Relaxed crystal structures

Sc2WB6 (P6/mmm), relaxed in r2SCAN:
{"group": "P6/mmm", "cell": {"a": 5.338, "c": 3.381}, "sites": [["Sc", "2c", "1/3", "2/3", 0], ["W", "1a", 0, 0, 0], ["B", "6k", 0.3292, 0, 0.5]]}

Sc2WB6 (P63/mmc), relaxed in r2SCAN:
{"group": "P6_3/mmc", "cell": {"a": 5.336, "c": 6.764}, "sites": [["W", "2c", "1/3", "2/3", 0.25], ["Sc", "2b", 0, 0, 0.25], ["Sc", "2d", "1/3", "2/3", 0.75], ["B", "12i", 0.3337, 0, 0]]}

ScWB4 (Pbam), relaxed in r2SCAN:
{"group": "Pbam", "cell": {"a": 5.914, "b": 11.383, "c": 3.524}, "sites": [["Sc", "4g", 0.1296, 0.1473, 0], ["W", "4g", 0.1338, 0.4146, 0], ["B", "4h", 0.2942, 0.3126, 0.5], ["B", "4h", 0.3698, 0.4687, 0.5], ["B", "4h", 0.3839, 0.0497, 0.5], ["B", "4h", 0.4819, 0.1966, 0.5]]}

WB4 (P63/mmc), relaxed in r2SCAN:
{"group": "P6_3/mmc", "cell": {"a": 2.951, "c": 10.95}, "sites": [["W", "2c", "1/3", "2/3", 0.25], ["B", "4f", "1/3", "2/3", 0.4542], ["B", "4f", "1/3", "2/3", 0.6113]]}

ScWB4 (P2/m), relaxed in r2SCAN:
{"group": "P2/m", "cell": {"a": 5.907, "b": 3.524, "c": 17.161, "beta": 94.72}, "sites": [["W", "2m", 0.2753, 0, 0.1097], ["W", "2m", 0.5677, 0, 0.2242], ["W", "2m", 0.1202, 0, 0.4432], ["Sc", "2m", 0.7649, 0, 0.0682], ["Sc", "2m", 0.0735, 0, 0.2652], ["Sc", "2m", 0.6057, 0, 0.4017], ["B", "2n", 0.1016, 0.5, 0.0399], ["B", "2n", 0.0453, 0.5, 0.1442], ["B", "2n", 0.5295, 0.5, 0.1351], ["B", "2n", 0.4135, 0.5, 0.0376], ["B", "2n", 0.7456, 0.5, 0.2917], ["B", "2n", 0.7962, 0.5, 0.1877], ["B", "2n", 0.3116, 0.5, 0.1999], ["B", "2n", 0.433, 0.5, 0.2979], ["B", "2n", 0.2647, 0.5, 0.3753], ["B", "2n", 0.3648, 0.5, 0.4791], ["B", "2n", 0.8759, 0.5, 0.4669], ["B", "2n", 0.9509, 0.5, 0.3691]]}

Sc2WB6 (Pbam), relaxed in r2SCAN:
{"group": "Pbam", "cell": {"a": 9.077, "b": 11.371, "c": 3.41}, "sites": [["Sc", "4g", 0.8186, 0.0862, 0], ["Sc", "4g", 0.4447, 0.1271, 0], ["W", "4g", 0.1409, 0.1801, 0], ["B", "4h", 0.0518, 0.0631, 0.5], ["B", "4h", 0.2558, 0.0757, 0.5], ["B", "4h", 0.2979, 0.2381, 0.5], ["B", "4h", 0.1307, 0.3205, 0.5], ["B", "4h", 0.4764, 0.2874, 0.5], ["B", "4h", 0.098, 0.4728, 0.5]]}
